Relaxed surfaces of SrPtP2O8 (C2/m)

Miller indices refer to the conventional cell with roughly a = 8.1 Å, b = 5.2 Å, c = 7.6 Å, beta = 93.0°. A slab's termination, or an adsorbate's site, needn't be the most stable one. Unless it was free, the lattice is the bulk crystal's, which may come from another functional.

A (11-2) slab with O2H added as an adsorbate (1 H, 50 O, 12 P, 6 Pt and 6 Sr atoms, net moment 1 μB), relaxed in r2SCAN with the first 22 atoms held:
75
Lattice="9.4534 0 0 -1.4078 11.2225 0 0 0 23.9399" pbc="T T F"
O 1.576 5.543 6.468
O 6.255 5.59 6.631
O 5.406 10.044 7.047
O 0.28 10.247 6.997
O 8.147 3.994 7.104
O 7.656 1.187 7.197
O 2.776 1.277 7.279
O 3.451 4.093 7.352
P 6.798 4.609 7.624
P 2.022 4.718 7.618
Sr 6.321 7.89 7.724
Pt 4.306 2.378 7.84
Pt 9.065 2.403 7.846
P 6.796 0.073 7.895
P 1.985 0.118 7.995
O 5.3 0.59 8.006
O 5.986 3.415 8.128
Sr 1.361 8.288 8.084
O 1.224 3.526 8.161
O 0.663 0.796 8.556
O 2.168 5.792 8.793
O 7.178 5.508 8.88
O 1.294 10.75 9.208
O 8.305 8.322 9.259
O 5.842 11.01 9.326
O 3.445 8.527 9.406
O 8.383 2.455 9.693
O 4.176 2.208 9.828
O 5.451 7.253 10.007
O 0.011 4.648 10.244
O 4.777 4.615 10.167
O 0.784 7.424 10.497
Sr 3.511 11.005 10.529
P -0.729 7.788 10.611
P 4.064 7.771 10.567
Pt 1.665 5.626 10.708
Pt 6.379 5.626 10.7
Sr 9.272 0.174 10.842
P 4.043 3.455 10.801
P 8.709 3.493 10.849
O 2.528 3.821 10.912
O 3.31 6.59 11.165
O 7.981 6.635 11.25
O 7.314 3.976 11.38
O -0.864 9.034 11.592
O 4.357 8.771 11.705
O -0.138 2.686 11.974
O 6.922 0.285 12.128
O 2 0.503 12.228
O 4.457 2.939 12.164
O 5.588 5.745 12.531
O 1.159 5.466 12.643
O 2.64 10.471 12.919
O 2.075 7.735 13.198
Sr 1.955 2.955 13.304
O 6.73 7.883 13.324
O 7.47 10.689 13.431
P 1.303 11.141 13.447
P 7.453 0.075 13.519
Pt -1.002 8.868 13.574
Sr 6.429 3.449 13.676
Pt 3.624 8.845 13.656
P 1.285 6.553 13.798
P 5.937 6.655 13.79
O -0.158 7.166 14.05
O 0.512 9.977 14.147
O 4.589 7.219 14.335
O 5.128 10.131 14.269
O 2.989 1.016 14.446
O 7.38 1.275 14.416
O 6.524 5.679 14.77
O 1.726 5.784 14.983
H 4.799 10.342 15.193
O 2.942 9.054 15.534
O 3.622 9.861 16.249

A (11-2) slab with OH added as an adsorbate (1 H, 49 O, 12 P, 6 Pt and 6 Sr atoms, net moment 1 μB), relaxed in r2SCAN with the first 22 atoms held:
74
Lattice="9.4534 0 0 -1.4078 11.2225 0 0 0 23.9399" pbc="T T F"
O 1.576 5.543 6.468
O 6.255 5.59 6.631
O 5.406 10.044 7.047
O 0.28 10.247 6.997
O 8.147 3.994 7.104
O 7.656 1.187 7.197
O 2.776 1.277 7.279
O 3.451 4.093 7.352
P 6.798 4.609 7.624
P 2.022 4.718 7.618
Sr 6.321 7.89 7.724
Pt 4.306 2.378 7.84
Pt 9.065 2.403 7.846
P 6.796 0.073 7.895
P 1.985 0.118 7.995
O 5.3 0.59 8.006
O 5.986 3.415 8.128
Sr 1.361 8.288 8.084
O 1.224 3.526 8.161
O 0.663 0.796 8.556
O 2.168 5.792 8.793
O 7.178 5.508 8.88
O 1.305 10.749 9.199
O 8.267 8.337 9.275
O 5.831 11 9.325
O 3.428 8.578 9.479
O 8.403 2.425 9.701
O 4.144 2.219 9.823
O 5.406 7.237 10.012
O 0.017 4.619 10.219
O 4.73 4.627 10.186
O 0.768 7.399 10.434
Sr 3.501 11.067 10.522
P -0.738 7.807 10.626
P 4.045 7.762 10.587
Pt 1.638 5.625 10.704
Pt 6.366 5.612 10.688
P 4.014 3.45 10.819
P 8.706 3.479 10.848
Sr 9.226 0.077 10.872
O 2.508 3.821 10.971
O 7.975 6.61 11.221
O 7.3 3.971 11.349
O 3.233 6.668 11.25
O -0.782 8.954 11.668
O 4.46 8.764 11.752
O -0.178 2.695 12.006
O 6.857 0.302 12.11
O 1.925 0.447 12.192
O 4.456 2.903 12.16
O 5.553 5.705 12.51
O 1.082 5.439 12.6
O 2.512 10.292 12.787
O 6.726 7.777 13.247
Sr 1.914 2.945 13.375
O 7.346 10.555 13.352
P 1.23 11.032 13.376
Pt 3.604 8.734 13.534
P 5.874 11.129 13.523
Sr 6.488 3.26 13.637
O 1.986 7.633 13.599
Pt 8.309 8.809 13.713
P 5.918 6.566 13.778
P 1.127 6.378 13.876
O -0.28 7.022 14.135
O 0.455 9.87 14.104
O 4.97 10.024 14.168
O 4.587 7.197 14.309
O 2.983 0.88 14.383
O 7.303 1.112 14.433
O 6.49 5.599 14.764
O 1.506 5.401 14.937
O 7.808 8.819 15.55
H 8.086 7.949 15.888

A (11-2) slab with OH added as an adsorbate (1 H, 49 O, 12 P, 6 Pt and 6 Sr atoms, net moment 1 μB), relaxed in r2SCAN with the first 22 atoms held:
74
Lattice="9.4534 0 0 -1.4078 11.2225 0 0 0 23.9399" pbc="T T F"
O 1.576 5.543 6.468
O 6.255 5.59 6.631
O 5.406 10.044 7.047
O 0.28 10.247 6.997
O 8.147 3.994 7.104
O 7.656 1.187 7.197
O 2.776 1.277 7.279
O 3.451 4.093 7.352
P 6.798 4.609 7.624
P 2.022 4.718 7.618
Sr 6.321 7.89 7.724
Pt 4.306 2.378 7.84
Pt 9.065 2.403 7.846
P 6.796 0.073 7.895
P 1.985 0.118 7.995
O 5.3 0.59 8.006
O 5.986 3.415 8.128
Sr 1.361 8.288 8.084
O 1.224 3.526 8.161
O 0.663 0.796 8.556
O 2.168 5.792 8.793
O 7.178 5.508 8.88
O 1.305 10.749 9.199
O 8.265 8.337 9.277
O 5.831 11.001 9.325
O 3.429 8.579 9.481
O 8.405 2.425 9.701
O 4.145 2.22 9.822
O 5.407 7.237 10.012
O 0.016 4.62 10.219
O 4.731 4.627 10.184
O 0.766 7.4 10.434
Sr 3.503 11.067 10.522
P -0.74 7.808 10.628
P 4.046 7.762 10.588
Pt 1.637 5.626 10.704
Pt 6.366 5.611 10.689
P 4.015 3.451 10.818
P 8.707 3.479 10.848
Sr 9.228 0.075 10.872
O 2.509 3.822 10.97
O 7.973 6.611 11.225
O 3.233 6.666 11.249
O 7.299 3.97 11.349
O -0.785 8.954 11.67
O 4.463 8.762 11.754
O -0.175 2.697 12.006
O 6.863 0.293 12.11
O 1.933 0.449 12.187
O 4.459 2.905 12.159
O 5.554 5.705 12.511
O 1.082 5.439 12.6
O 2.522 10.296 12.789
O 6.729 7.775 13.261
Sr 1.917 2.948 13.376
O 7.355 10.561 13.365
P 1.237 11.036 13.372
Pt 3.609 8.735 13.536
P 5.878 11.127 13.526
Sr 6.487 3.26 13.638
O 1.994 7.634 13.586
Pt 8.314 8.812 13.718
P 5.916 6.563 13.781
P 1.134 6.381 13.874
O -0.268 7.027 14.14
O 0.464 9.869 14.097
O 4.979 10.02 14.171
O 4.585 7.193 14.31
O 2.984 0.882 14.382
O 7.299 1.115 14.431
O 6.48 5.592 14.768
O 1.522 5.408 14.935
O 7.83 8.821 15.56
H 8.168 7.975 15.906

A (11-2) slab with O added as an adsorbate (49 O, 12 P, 6 Pt and 6 Sr atoms, net moment 2 μB), relaxed in r2SCAN with the first 22 atoms held:
73
Lattice="9.4534 0 0 -1.4078 11.2225 0 0 0 23.9399" pbc="T T F"
O 1.576 5.543 6.468
O 6.255 5.59 6.631
O 5.406 10.044 7.047
O 0.28 10.247 6.997
O 8.147 3.994 7.104
O 7.656 1.187 7.197
O 2.776 1.277 7.279
O 3.451 4.093 7.352
P 6.798 4.609 7.624
P 2.022 4.718 7.618
Sr 6.321 7.89 7.724
Pt 4.306 2.378 7.84
Pt 9.065 2.403 7.846
P 6.796 0.073 7.895
P 1.985 0.118 7.995
O 5.3 0.59 8.006
O 5.986 3.415 8.128
Sr 1.361 8.288 8.084
O 1.224 3.526 8.161
O 0.663 0.796 8.556
O 2.168 5.792 8.793
O 7.178 5.508 8.88
O 1.302 10.751 9.203
O 8.288 8.359 9.302
O 5.836 11.001 9.323
O 3.438 8.547 9.445
O 8.39 2.435 9.694
O 4.191 2.214 9.825
O 5.446 7.271 10.033
O 0.017 4.626 10.244
O 4.766 4.628 10.174
O 0.784 7.393 10.452
Sr 3.515 11.057 10.515
P 4.046 7.743 10.566
P -0.716 7.816 10.648
Pt 1.659 5.607 10.712
Pt 6.386 5.628 10.698
P 4.048 3.455 10.803
P 8.704 3.476 10.849
Sr 9.255 0.08 10.859
O 2.531 3.801 10.913
O 3.297 6.59 11.186
O 7.986 6.627 11.237
O 7.305 3.975 11.364
O 4.38 8.774 11.729
O -0.757 8.97 11.697
O -0.168 2.678 11.989
O 6.919 0.211 12.091
O 1.965 0.478 12.208
O 4.475 2.932 12.158
O 5.589 5.747 12.529
O 1.233 5.411 12.662
O 2.621 10.441 12.833
O 2.023 7.771 13.194
Sr 1.951 2.889 13.279
O 6.724 7.863 13.259
O 7.433 10.641 13.43
P 1.29 11.098 13.405
P 5.919 11.165 13.531
Pt 3.654 8.84 13.553
Sr 6.462 3.376 13.68
Pt -1.102 8.874 13.74
P 1.252 6.569 13.761
P 5.928 6.643 13.787
O -0.242 7.091 13.809
O 0.536 9.933 14.135
O 5.07 10.049 14.223
O 4.578 7.248 14.297
O 3.01 0.971 14.397
O 7.318 1.198 14.368
O 6.504 5.692 14.786
O 1.659 5.886 15.009
O 7.96 8.901 15.484

A (11-2) slab with O2H added as an adsorbate (1 H, 50 O, 12 P, 6 Pt and 6 Sr atoms, net moment 1 μB), relaxed in r2SCAN with the first 22 atoms held:
75
Lattice="9.4534 0 0 -1.4078 11.2225 0 0 0 23.9399" pbc="T T F"
O 1.576 5.543 6.468
O 6.255 5.59 6.631
O 5.406 10.044 7.047
O 0.28 10.247 6.997
O 8.147 3.994 7.104
O 7.656 1.187 7.197
O 2.776 1.277 7.279
O 3.451 4.093 7.352
P 6.798 4.609 7.624
P 2.022 4.718 7.618
Sr 6.321 7.89 7.724
Pt 4.306 2.378 7.84
Pt 9.065 2.403 7.846
P 6.796 0.073 7.895
P 1.985 0.118 7.995
O 5.3 0.59 8.006
O 5.986 3.415 8.128
Sr 1.361 8.288 8.084
O 1.224 3.526 8.161
O 0.663 0.796 8.556
O 2.168 5.792 8.793
O 7.178 5.508 8.88
O 1.295 10.749 9.206
O 8.279 8.308 9.258
O 5.832 11.003 9.327
O 3.435 8.576 9.488
O 8.399 2.428 9.698
O 4.159 2.216 9.819
O 5.419 7.237 10.018
O 0.016 4.621 10.229
O 4.741 4.63 10.18
O 0.774 7.401 10.454
Sr 3.478 11.057 10.517
P -0.738 7.81 10.628
P 4.057 7.757 10.589
Pt 1.643 5.622 10.703
Pt 6.378 5.611 10.696
Sr 9.289 0.075 10.847
P 4.021 3.453 10.805
P 8.711 3.473 10.851
O 2.513 3.815 10.94
O 7.97 6.626 11.247
O 3.243 6.661 11.25
O 7.309 3.967 11.363
O -0.788 8.977 11.64
O 4.473 8.742 11.769
O -0.162 2.677 11.994
O 6.844 0.269 12.114
O 4.456 2.908 12.149
O 1.932 0.467 12.222
O 5.58 5.676 12.524
O 1.139 5.427 12.618
O 2.513 10.285 12.77
Sr 1.957 2.894 13.341
O 6.653 7.798 13.391
O 7.382 10.624 13.421
P 1.255 11.049 13.406
Pt 3.535 8.679 13.511
P 5.95 11.221 13.502
O 1.902 7.715 13.559
Sr 6.418 3.345 13.665
Pt 8.332 8.83 13.725
P 5.866 6.555 13.81
P 1.115 6.377 13.876
O -0.283 7.024 14.086
O 0.441 9.986 14.202
O 5.047 9.986 14.172
O 3.101 0.928 14.347
O 4.467 7.1 14.283
O 7.272 1.171 14.428
O 6.392 5.575 14.813
H 5.633 9.508 14.841
O 1.545 5.472 14.969
O 7.948 8.828 15.678
O 6.745 9.098 15.992

A (11-2) slab with O2H added as an adsorbate (1 H, 50 O, 12 P, 6 Pt and 6 Sr atoms, net moment 1 μB), relaxed in r2SCAN with the first 22 atoms held:
75
Lattice="9.4534 0 0 -1.4078 11.2225 0 0 0 23.9399" pbc="T T F"
O 1.576 5.543 6.468
O 6.255 5.59 6.631
O 5.406 10.044 7.047
O 0.28 10.247 6.997
O 8.147 3.994 7.104
O 7.656 1.187 7.197
O 2.776 1.277 7.279
O 3.451 4.093 7.352
P 6.798 4.609 7.624
P 2.022 4.718 7.618
Sr 6.321 7.89 7.724
Pt 4.306 2.378 7.84
Pt 9.065 2.403 7.846
P 6.796 0.073 7.895
P 1.985 0.118 7.995
O 5.3 0.59 8.006
O 5.986 3.415 8.128
Sr 1.361 8.288 8.084
O 1.224 3.526 8.161
O 0.663 0.796 8.556
O 2.168 5.792 8.793
O 7.178 5.508 8.88
O 8.27 8.314 9.247
O 1.303 10.752 9.203
O 5.831 11.002 9.327
O 3.435 8.581 9.477
O 8.42 2.423 9.709
O 4.137 2.217 9.823
O 5.408 7.239 10.021
O 0.015 4.629 10.215
O 4.73 4.623 10.185
O 0.767 7.41 10.436
Sr 3.515 11.059 10.505
P -0.748 7.809 10.614
P 4.047 7.768 10.591
Pt 1.636 5.636 10.697
Pt 6.366 5.609 10.69
P 4.009 3.45 10.816
P 8.713 3.486 10.85
Sr 9.217 0.084 10.885
O 2.505 3.83 10.969
O 7.971 6.615 11.222
O 7.301 3.968 11.346
O 3.229 6.676 11.253
O -0.801 8.967 11.637
O 4.441 8.776 11.756
O -0.163 2.718 12.015
O 6.855 0.27 12.111
O 4.445 2.9 12.159
O 1.925 0.515 12.25
O 5.549 5.672 12.51
O 1.1 5.46 12.594
O 2.487 10.314 12.818
O 6.667 7.755 13.31
Sr 1.913 3.097 13.401
O 7.343 10.556 13.405
P 1.323 11.173 13.389
Pt 3.584 8.702 13.541
P 5.856 11.11 13.533
Sr 6.47 3.258 13.634
O 1.928 7.671 13.651
Pt 8.276 8.782 13.723
P 5.869 6.532 13.793
P 1.092 6.377 13.885
O -0.32 6.98 14.123
O 0.427 10.021 14.23
O 4.963 10.001 14.178
O 4.497 7.122 14.286
O 3.06 0.984 14.421
O 7.27 1.104 14.433
O 6.396 5.552 14.791
O 1.498 5.38 14.922
H 0.137 10.328 15.123
O 7.82 8.802 15.675
O -1.061 9.732 16.321

A (11-2) slab with O2H added as an adsorbate (1 H, 50 O, 12 P, 6 Pt and 6 Sr atoms, net moment 1 μB), relaxed in r2SCAN with the first 22 atoms held:
75
Lattice="9.4534 0 0 -1.4078 11.2225 0 0 0 23.9399" pbc="T T F"
O 1.576 5.543 6.468
O 6.255 5.59 6.631
O 5.406 10.044 7.047
O 0.28 10.247 6.997
O 8.147 3.994 7.104
O 7.656 1.187 7.197
O 2.776 1.277 7.279
O 3.451 4.093 7.352
P 6.798 4.609 7.624
P 2.022 4.718 7.618
Sr 6.321 7.89 7.724
Pt 4.306 2.378 7.84
Pt 9.065 2.403 7.846
P 6.796 0.073 7.895
P 1.985 0.118 7.995
O 5.3 0.59 8.006
O 5.986 3.415 8.128
Sr 1.361 8.288 8.084
O 1.224 3.526 8.161
O 0.663 0.796 8.556
O 2.168 5.792 8.793
O 7.178 5.508 8.88
O 1.304 10.751 9.201
O 8.294 8.336 9.288
O 5.835 11.001 9.324
O 3.439 8.55 9.451
O 8.391 2.433 9.693
O 4.188 2.213 9.822
O 5.44 7.262 10.034
O 0.02 4.623 10.235
O 4.757 4.63 10.177
O 0.787 7.395 10.465
Sr 3.51 11.058 10.522
P 4.047 7.747 10.572
P -0.719 7.803 10.639
Pt 1.657 5.608 10.711
Pt 6.382 5.622 10.699
P 4.041 3.453 10.801
P 8.706 3.476 10.845
Sr 9.242 0.096 10.873
O 2.525 3.8 10.913
O 3.282 6.61 11.208
O 7.993 6.612 11.235
O 7.304 3.971 11.356
O 4.395 8.777 11.733
O -0.782 8.974 11.671
O -0.169 2.68 11.99
O 6.895 0.253 12.102
O 1.957 0.484 12.217
O 4.468 2.925 12.155
O 5.587 5.715 12.532
O 1.202 5.4 12.644
O 2.589 10.407 12.827
Sr 1.951 2.897 13.288
O 1.996 7.742 13.291
O 6.717 7.83 13.257
O 7.41 10.631 13.413
P 1.276 11.09 13.412
Pt 3.64 8.813 13.548
P 5.91 11.16 13.532
Sr 6.467 3.342 13.652
Pt -1.096 8.857 13.681
P 1.223 6.509 13.793
P 5.922 6.622 13.786
O -0.249 7.063 13.905
O 0.497 9.947 14.15
O 5.051 10.04 14.208
O 4.564 7.222 14.294
O 3.016 0.961 14.403
O 7.31 1.178 14.398
O 6.479 5.668 14.798
O 1.636 5.739 14.991
O 7.893 8.834 15.549
O -0.483 8.437 16.307
H -0.924 8.214 17.145

A (11-2) slab (32 O, 8 P, 4 Pt and 4 Sr atoms), relaxed in r2SCAN+rVV10:
48
Lattice="4.6888 0 0 -1.5222 11.1352 0 0 0 26.7835" pbc="T T F"
O 1.407 5.604 7.957
O 2.719 1.249 8.432
O 3.339 4.047 8.411
O 0.465 9.985 8.374
P 1.977 4.623 8.933
Pt 4.222 2.371 8.996
P 1.975 0.101 9.212
Sr 1.322 7.856 9.162
O 0.477 0.611 9.389
O 1.181 3.41 9.416
O 2.336 5.519 10.198
O 3.468 8.199 10.462
O 0.954 10.986 10.637
O 3.711 2.339 10.881
O 0.033 4.559 11.489
O 0.766 7.268 11.558
P -0.727 7.701 11.802
Sr 0.106 0.139 11.881
Pt 1.651 5.53 12.05
P 3.971 3.377 12.06
O 3.275 6.539 12.522
O 2.562 3.833 12.558
O -0.738 8.91 12.796
O -0.113 2.547 13.153
O 1.935 0.681 13.63
O 1.039 5.454 13.988
O 2.427 10.531 14.226
O 1.714 7.824 14.262
Pt 3.338 8.834 14.734
P 1.018 10.987 14.724
Sr 1.717 3.089 14.903
P 1.027 6.663 14.981
O -0.465 7.096 15.226
O 0.268 9.805 15.295
O 2.801 0.89 15.902
O 4.035 3.377 16.147
O 1.521 6.165 16.322
O 2.653 8.845 16.586
O 1.346 2.617 17.394
O -0.88 10.954 17.367
P -0.152 3.127 17.571
Sr 3.667 6.508 17.622
Pt 2.289 0.858 17.788
P 3.012 9.741 17.85
O 3.793 1.98 18.351
O -0.165 4.379 18.41
O 1.65 10.317 18.373
O -1.107 8.76 18.827

A (101) slab (32 O, 8 P, 4 Pt and 4 Sr atoms), relaxed in r2SCAN+rVV10:
48
Lattice="5.1843 0 0 0 11.1852 0 0 0 25.3075" pbc="T T F"
O 1.248 9.8 7.711
O 3.936 9.8 7.711
O 0 2.726 7.914
O 0 7.589 7.929
P 0 9.036 8.298
Pt 2.592 10.927 8.626
Sr 0 5.168 8.952
P 0 1.939 9.195
O 1.281 1.055 9.451
O 3.903 1.055 9.451
O 0 9.346 9.826
O 2.592 9.723 10.142
O 2.592 4.822 10.186
O 0 2.925 10.386
O 1.316 6.886 10.389
O 3.868 6.886 10.389
P 2.592 6.158 10.922
Sr 2.592 2.441 11.248
Pt 0 8.072 11.315
P 2.592 9.977 11.683
O 2.592 0.193 12.176
O 1.335 9.231 12.246
O 3.849 9.231 12.246
O 2.592 6.216 12.434
O 0 6.827 12.873
O 0 1.665 13.132
O 1.257 3.812 13.062
O 3.927 3.812 13.062
P 0 3.066 13.624
Pt 2.592 4.971 13.993
Sr 0 10.602 14.059
P 0 6.885 14.386
O 1.276 6.157 14.919
O 3.908 6.157 14.919
O 2.592 10.117 14.922
O 0 8.221 15.122
O 0 3.32 15.166
O 2.592 3.697 15.482
O 1.311 0.802 15.856
O 3.873 0.802 15.856
P 2.592 11.104 16.113
Sr 2.592 7.875 16.355
Pt 0 2.116 16.681
P 2.592 4.007 17.009
O 2.592 5.454 17.378
O 2.592 10.317 17.393
O 1.344 3.243 17.596
O 3.84 3.243 17.596

A (20-1) slab (48 O, 12 P, 6 Pt and 6 Sr atoms), relaxed in r2SCAN+rVV10 with the first 26 atoms held:
72
Lattice="8.518 0 0 3.1553 9.8768 0 0 0 26.0873" pbc="T T F"
Pt 5.418 0.99 11.262
Pt 6.995 5.929 11.262
O 3.79 0.121 12.041
O 4.596 2.643 12.041
O 1.864 4.847 12.041
O 5.368 5.059 12.041
O 6.173 7.581 12.041
O 3.441 9.785 12.041
O 6.432 0.666 12.922
P 5.288 3.753 12.908
O 8.009 5.605 12.922
P 6.866 8.691 12.908
Sr 2.317 1.981 13.044
Sr 3.895 6.919 13.044
P 7.865 0.209 13.179
O 6.721 3.295 13.165
P 9.442 5.147 13.179
O 8.298 8.234 13.165
O 8.557 1.319 14.046
O 9.363 3.841 14.046
O 4.348 4.053 14.046
O 10.135 6.258 14.046
O 10.94 8.779 14.046
O 5.926 8.992 14.046
Pt 7.735 2.971 14.825
Pt 9.313 7.91 14.825
O 2.896 2.779 8.281
O 3.818 5.557 8.366
O 2.508 0.336 8.472
O 8.059 8.478 8.584
O 8.321 2.768 8.742
O 4.282 8.031 8.805
Pt 6.184 8.395 8.843
O 10.307 7.534 8.881
O 5.866 3.717 9.108
P 3.046 1.662 9.246
P 4.263 6.541 9.364
Sr 1.746 4.657 9.467
Sr 8.62 0.33 9.567
O 4.525 1.309 9.555
P 7.16 3.21 9.611
O 5.968 6.494 9.553
P 9.117 7.996 9.631
O 2.154 1.808 10.474
O 7.861 4.333 10.511
O 8.612 6.815 10.494
O 9.488 9.249 10.486
O 7.002 1.925 10.564
O 3.613 6.52 10.702
O 2.6 2.38 15.385
O 7.728 6.976 15.523
O 6.118 2.085 15.593
O 6.869 4.567 15.576
O 4.059 7.092 15.613
O 8.398 9.528 15.602
P 5.613 0.904 16.457
O 8.762 2.406 16.534
P 7.571 5.69 16.476
O 10.206 7.591 16.532
Sr 6.111 8.57 16.52
Sr 4.467 4.243 16.62
P 1.95 2.359 16.724
P 3.167 7.238 16.841
O 8.864 5.183 16.98
Pt 8.546 0.505 17.244
O 4.423 1.366 17.206
O 1.93 0.869 17.282
O 6.409 6.132 17.345
O 6.671 0.422 17.504
O 3.705 8.564 17.615
O 2.394 3.343 17.722
O 3.316 6.121 17.807

A (20-1) slab (48 O, 12 P, 6 Pt and 6 Sr atoms), relaxed in r2SCAN+rVV10 with the first 26 atoms held:
72
Lattice="8.518 0 0 3.1553 9.8768 0 0 0 26.0873" pbc="T T F"
Pt 5.418 0.99 11.262
Pt 6.995 5.929 11.262
O 3.79 0.121 12.041
O 4.596 2.643 12.041
O 1.864 4.847 12.041
O 5.368 5.059 12.041
O 6.173 7.581 12.041
O 3.441 9.785 12.041
O 6.432 0.666 12.922
P 5.288 3.753 12.908
O 8.009 5.605 12.922
P 6.866 8.691 12.908
Sr 2.317 1.981 13.044
Sr 3.895 6.919 13.044
P 7.865 0.209 13.179
O 6.721 3.295 13.165
P 9.442 5.147 13.179
O 8.298 8.234 13.165
O 8.557 1.319 14.046
O 9.363 3.841 14.046
O 4.348 4.053 14.046
O 10.135 6.258 14.046
O 10.94 8.779 14.046
O 5.926 8.992 14.046
Pt 7.735 2.971 14.825
Pt 9.313 7.91 14.825
O 2.898 2.834 8.338
O 3.814 5.557 8.349
O 2.546 0.373 8.413
O 8.313 2.764 8.739
O 8.027 8.618 8.673
O 10.27 7.575 8.844
O 4.282 8.012 8.809
Pt 6.152 8.399 8.862
O 5.847 3.68 9.113
P 3.036 1.663 9.238
P 4.281 6.509 9.367
Sr 1.723 4.687 9.461
Sr 0.119 0.342 9.56
O 4.53 1.329 9.563
P 7.153 3.202 9.612
O 5.959 6.465 9.552
P 9.102 8.027 9.636
O 2.146 1.76 10.477
O 7.853 4.331 10.503
O 8.603 6.817 10.467
O 9.508 9.244 10.53
O 7.007 1.918 10.571
O 3.597 6.507 10.69
O 2.615 2.393 15.397
O 7.724 6.982 15.517
O 6.128 2.083 15.621
O 6.877 4.569 15.584
O 4.067 7.14 15.61
O 8.378 9.533 15.557
P 5.628 0.874 16.451
O 8.771 2.436 16.535
P 7.577 5.698 16.475
O 10.2 7.571 16.524
Sr 6.093 8.559 16.528
Sr 4.489 4.213 16.626
P 1.931 2.391 16.72
P 3.177 7.237 16.849
O 8.883 5.221 16.974
Pt 8.578 0.502 17.225
O 4.461 1.325 17.243
O 1.93 0.888 17.279
O 6.418 6.136 17.349
O 6.704 0.282 17.414
O 2.398 3.343 17.738
O 3.315 6.066 17.749
O 3.667 8.527 17.674

A (201) slab (64 O, 16 P, 8 Pt and 8 Sr atoms), relaxed in r2SCAN+rVV10 with the first 42 atoms held:
96
Lattice="9.0299 0 0 -2.9764 9.9321 0 0 0 28.767" pbc="T T F"
O 8.587 1.192 12.095
O 7.827 3.727 12.095
O 7.099 6.158 12.095
O 6.339 8.693 12.095
P 3.056 0.916 12.574
P 1.568 5.882 12.574
O 4.49 1.345 12.741
Pt 0.49 2.853 12.713
O 5.52 4.36 12.684
O 3.002 6.312 12.741
Pt -0.998 7.819 12.713
O 4.032 9.326 12.684
P 6.954 4.79 12.851
P 5.466 9.756 12.851
O 2.182 1.978 13.33
O 1.423 4.514 13.33
O 0.694 6.944 13.33
O -0.066 9.48 13.33
O 0.026 0.008 14.236
O -1.462 4.974 14.236
Sr 3.663 3.804 14.383
Sr 2.175 8.77 14.383
O -0.241 2.634 14.531
O -1.729 7.6 14.531
O 6.632 0.663 15.437
O 5.904 3.093 15.437
O 5.144 5.629 15.437
O 4.416 8.06 15.437
P 0.373 2.818 15.915
P -1.116 7.784 15.915
O 4.325 1.296 16.026
O 2.837 6.262 16.026
O 1.806 3.247 16.083
Pt 6.836 4.755 16.054
O 0.318 8.213 16.083
Pt 5.348 9.721 16.054
P 5.759 1.726 16.193
P 4.27 6.692 16.193
O 0.227 1.45 16.672
O -0.501 3.88 16.672
O -1.261 6.416 16.672
O -1.989 8.846 16.672
O 3.14 9.187 7.812
O 4.016 2.726 8.122
Sr 8.792 0.031 8.36
O 0.65 4.305 8.747
O -0.015 6.932 8.721
O -0.533 9.403 8.704
O 1.496 1.919 8.791
P 4.292 3.758 9.27
O 3.428 5.081 9.337
Pt 1.595 5.958 9.306
O -2.305 7.822 9.334
P 2.933 9.093 9.286
O 8.22 2.325 9.387
Pt 3.235 1.225 9.465
P 0.554 2.954 9.51
O 5.692 4.218 9.492
P -0.812 8.053 9.468
O 2.566 7.648 9.842
O 4.954 0.258 9.928
O 4.252 9.359 10.036
O 3.872 2.813 10.47
O 1.177 3.137 10.898
Sr 4.868 6.877 10.921
O -0.239 8.056 10.892
Sr 6.336 1.965 11.12
O 0.969 5.719 11.149
O 2.433 0.637 11.192
Sr 2.479 0.677 17.647
O 6.381 2.005 17.575
O 4.87 6.855 17.618
Sr 0.97 5.696 17.846
O 6.077 4.517 17.875
O 4.661 9.437 17.869
O 1.966 9.761 18.297
O 1.586 3.214 18.731
O 3.86 2.383 18.839
O 3.273 4.926 18.925
Pt 5.58 1.417 19.302
P 6.65 4.521 19.299
O 0.146 8.356 19.275
P 5.284 9.619 19.257
O 0.594 0.316 19.38
O -0.887 4.751 19.433
O 2.41 7.492 19.43
P 2.905 3.481 19.481
Pt 4.243 6.616 19.461
P 1.546 8.816 19.497
O 7.319 0.723 19.976
O 5.853 5.641 20.046
O 5.189 8.268 20.02
O 6.371 3.171 20.063
Sr 0.023 2.611 20.407
O 1.822 9.848 20.645
O 2.699 3.387 20.955

A (001) slab (32 O, 8 P, 4 Pt and 4 Sr atoms), relaxed in r2SCAN+rVV10 with the first 18 atoms held:
48
Lattice="5.1843 0 0 0 7.8143 0 0 0 30.1963" pbc="T T F"
O 1.324 0.469 12.891
O 3.861 0.469 12.891
O 1.269 4.376 12.891
O 3.916 4.376 12.891
P 2.592 1.392 12.954
P 0 5.299 12.954
O 2.592 2.024 14.321
O 0 5.931 14.321
Sr 0 0.575 15.098
Sr 2.592 4.482 15.098
O 0 3.032 15.876
O 2.592 6.939 15.876
P 0 3.665 17.242
P 2.592 7.572 17.242
O 1.324 0.681 17.305
O 3.861 0.681 17.305
O 1.269 4.588 17.305
O 3.916 4.588 17.305
Sr 0 0.008 8.01
O 2.592 6.765 8.301
O 0 2.283 8.531
P 0 3.073 9.83
P 2.592 7.075 9.795
O 1.262 3.989 9.859
O 3.922 3.989 9.859
O 1.327 0.162 9.966
O 3.857 0.162 9.966
O 2.592 6.088 10.928
O 0 2.264 11.146
Pt 2.592 4.163 11.345
Pt 0 0.318 11.44
O 2.592 2.232 11.685
O 0 6.171 11.698
O 0 2.825 18.511
O 2.592 6.7 18.499
Pt 2.592 4.738 18.757
Pt 0 0.894 18.851
O 2.592 2.793 19.05
O 0 6.783 19.269
O 1.265 4.894 20.231
O 3.919 4.894 20.231
O 1.33 1.067 20.338
O 3.854 1.067 20.338
P 2.592 1.984 20.366
P 0 5.796 20.401
O 2.592 2.773 21.665
O 0 6.106 21.895
Sr 2.592 5.048 22.186
